Relaxed structures: P63/mmc TlInS2(10-14) on Fd-3m Si(111)

1 cell of TlInS2(10-14) on 6 of Si(111), with [1-210] along [10-1]; the film is strained by +0.0% and −0.1% in the plane and +0.1% along its normal. The learned potential PET-MAD placed the film on the substrate, for up to three pairs of terminations. DFT then relaxed up to 6 Å on each side of the interface, with the rest of the substrate held and the rest of the film rigid, and the same atoms of each slab alone.

The interface (6 H, 18 In, 36 S, 96 Si and 18 Tl atoms), relaxed in r2SCAN+rVV10:
174
Lattice="3.8403 0 0 0 19.9548 0 0 0 64" pbc="T T F"
H 0.012 0.006 7.54
H 1.932 3.332 7.54
H 0.012 6.657 7.54
H 1.932 9.983 7.54
H 0.012 13.309 7.54
H 1.932 16.635 7.54
Si 0.009 0.004 9.034
Si 1.929 3.33 9.034
Si 0.009 6.655 9.034
Si 1.929 9.981 9.034
Si 0.009 13.307 9.034
Si 1.929 16.633 9.034
Si 1.928 1.111 9.79
Si 0.008 4.437 9.79
Si 1.928 7.763 9.79
Si 0.008 11.088 9.79
Si 1.928 14.414 9.79
Si 0.008 17.74 9.79
Si 1.929 1.112 12.139
Si 0.009 4.438 12.139
Si 1.929 7.764 12.139
Si 0.009 11.09 12.139
Si 1.929 14.415 12.139
Si 0.009 17.741 12.139
Si 0.01 2.22 12.918
Si 1.93 5.546 12.918
Si 0.01 8.872 12.918
Si 1.93 12.198 12.918
Si 0.01 15.523 12.918
Si 1.93 18.849 12.918
Si 0 2.217 15.265
Si 1.92 5.543 15.265
Si 0 8.869 15.265
Si 1.92 12.195 15.265
Si 0 15.52 15.265
Si 1.92 18.846 15.265
Si 0 0 16.049
Si 1.92 3.326 16.049
Si 0 6.652 16.049
Si 1.92 9.977 16.049
Si 0 13.303 16.049
Si 1.92 16.629 16.049
Si 0 0 18.401
Si 1.92 3.326 18.401
Si 0 6.652 18.401
Si 1.92 9.977 18.401
Si 0 13.303 18.401
Si 1.92 16.629 18.401
Si 1.92 1.109 19.185
Si 0 4.434 19.185
Si 1.92 7.76 19.185
Si 0 11.086 19.185
Si 1.92 14.412 19.185
Si 0 17.738 19.185
Si 1.92 1.109 21.536
Si 0 4.434 21.536
Si 1.92 7.76 21.536
Si 0 11.086 21.536
Si 1.92 14.412 21.536
Si 0 17.738 21.536
Si 0 2.217 22.32
Si 1.92 5.543 22.32
Si 0 8.869 22.32
Si 1.92 12.195 22.32
Si 0 15.52 22.32
Si 1.92 18.846 22.32
Si 0 2.217 24.672
Si 1.92 5.543 24.672
Si 0 8.869 24.672
Si 1.92 12.195 24.672
Si 0 15.52 24.672
Si 1.92 18.846 24.672
Si 0 0 25.456
Si 1.92 3.326 25.456
Si 0 6.652 25.456
Si 1.92 9.977 25.456
Si 0 13.303 25.456
Si 1.92 16.629 25.456
Si 3.838 0.007 27.786
Si 1.918 3.352 27.807
Si 3.838 6.616 27.806
Si 1.918 9.969 27.816
Si 3.838 13.311 27.837
Si 1.918 16.632 27.821
Si 1.918 1.131 28.521
Si 1.918 7.733 28.562
Si 3.838 11.079 28.616
Si 3.838 17.765 28.587
Si 3.838 4.409 28.661
Si 1.918 14.428 28.655
Si 1.916 1.095 30.849
Si 1.917 7.627 30.901
Si 3.837 17.779 30.944
Si 3.837 4.447 31.046
Si 3.837 11.108 30.984
Si 1.917 14.404 31.038
Si 3.837 8.814 31.556
Si 3.836 2.163 31.688
Si 1.916 18.882 31.722
Si 3.837 15.595 31.774
Si 1.917 12.181 31.875
Si 1.917 5.502 31.964
S 3.837 8.351 33.694
S 3.836 16.199 33.838
S 3.835 1.756 33.891
Tl 3.837 12.86 34.115
In 1.914 19.896 34.117
Tl 3.838 5.233 34.453
In 1.917 8.79 35.34
Tl 1.916 15.29 35.681
S 1.916 11.208 35.862
S 1.911 19.428 36.589
S 3.837 8.185 36.957
S 1.913 2.894 37.274
In 3.833 1.209 37.368
In 3.837 10.824 37.617
S 3.836 13.423 38.168
Tl 3.835 16.401 38.363
Tl 1.917 7.076 39.127
S 1.917 10.469 39.347
S 3.837 4.85 39.748
In 1.914 3.052 39.889
In 1.916 13.031 39.892
S 3.831 1.253 40.034
S 1.915 15.57 40.578
Tl 1.911 18.764 40.723
Tl 3.839 9.53 41.553
S 3.837 12.714 41.693
S 1.917 7.07 42.23
In 3.834 5.271 42.372
In 3.836 15.251 42.375
S 1.911 3.473 42.517
S 3.835 17.789 43.06
Tl 3.831 1.029 43.206
Tl 1.919 11.75 44.036
S 1.917 14.933 44.176
S 3.837 9.289 44.713
In 1.914 7.491 44.855
In 1.916 17.47 44.858
S 3.831 5.692 45
S 1.915 0.054 45.543
Tl 1.911 3.248 45.689
Tl 3.839 13.969 46.519
S 3.837 17.153 46.659
S 1.917 11.509 47.196
In 3.834 9.71 47.337
In 3.836 19.69 47.34
S 1.911 7.912 47.483
S 3.835 2.273 48.026
Tl 3.831 5.468 48.172
Tl 1.919 16.189 49.002
S 1.917 19.372 49.142
S 3.837 13.728 49.679
In 1.916 1.954 49.823
In 1.914 11.93 49.82
S 3.831 10.131 49.966
S 1.915 4.493 50.509
Tl 1.914 7.732 50.618
Tl 0.001 18.459 51.507
S 3.835 1.646 51.657
S 1.916 15.991 51.956
In 3.836 4.184 52.246
In 3.837 14.204 52.301
S 1.913 12.347 52.406
S 3.831 6.756 52.907
Tl 3.837 10.28 53.292
S 1.915 3.809 54.111
Tl 1.921 0.566 54.25
In 1.915 16.406 54.478
In 1.918 6.296 54.706
S 3.836 18.178 54.699
S 3.834 14.686 54.824
S 3.839 6.416 56.366
Tl 3.836 3.59 56.458

The strained slab of P63/mmc TlInS2(10-14) alone (18 In, 36 S and 18 Tl atoms), relaxed in r2SCAN+rVV10:
72
Lattice="3.8403 0 0 0 19.9548 0 0 0 38.4" pbc="T T F"
Tl 3.837 11.422 7.625
S 3.837 8.597 7.686
S 3.832 0.277 9.212
In 1.917 8.696 9.337
S 3.831 16.738 9.361
In 1.911 18.516 9.552
S 1.917 11.19 9.948
Tl 1.911 14.448 9.857
Tl 3.833 4.743 10.938
S 3.837 8.236 11.142
S 1.913 2.648 11.615
In 3.832 0.786 11.733
In 3.837 10.813 11.802
S 1.912 18.951 12.086
S 3.836 13.35 12.389
Tl 3.833 16.509 12.55
Tl 1.917 7.293 13.411
S 1.917 10.482 13.548
S 3.837 4.856 14.074
In 1.914 3.057 14.215
In 1.916 13.037 14.218
S 3.831 1.259 14.361
S 1.915 15.575 14.904
Tl 1.911 18.77 15.05
Tl 3.84 9.536 15.88
S 3.837 12.719 16.02
S 1.917 7.075 16.557
In 3.835 5.277 16.698
In 3.836 15.256 16.701
S 1.911 3.478 16.843
S 3.835 17.795 17.387
Tl 3.831 1.034 17.533
Tl 1.919 11.755 18.363
S 1.917 14.939 18.502
S 3.837 9.295 19.04
In 1.914 7.496 19.181
In 1.916 17.476 19.184
S 3.831 5.698 19.326
S 1.915 0.059 19.87
Tl 1.911 3.254 20.015
Tl 3.84 13.975 20.846
S 3.837 17.158 20.985
S 1.917 11.514 21.523
In 3.835 9.716 21.664
In 3.836 19.695 21.667
S 1.911 7.917 21.809
S 3.835 2.279 22.353
Tl 3.831 5.473 22.498
Tl 1.919 16.194 23.328
S 1.917 19.378 23.468
S 3.837 13.734 24.006
In 1.916 1.96 24.15
In 1.914 11.935 24.147
S 3.831 10.137 24.292
S 1.915 4.498 24.835
Tl 1.914 7.737 24.944
Tl 0.002 18.465 25.833
S 3.835 1.651 25.984
S 1.916 15.996 26.282
In 3.836 4.189 26.573
In 3.837 14.209 26.627
S 1.913 12.352 26.733
S 3.831 6.762 27.233
Tl 3.838 10.285 27.618
S 1.915 3.814 28.437
Tl 1.921 0.572 28.577
In 1.915 16.412 28.804
In 1.918 6.301 29.033
S 3.836 18.184 29.026
S 3.834 14.692 29.15
S 3.839 6.421 30.692
Tl 3.836 3.596 30.784
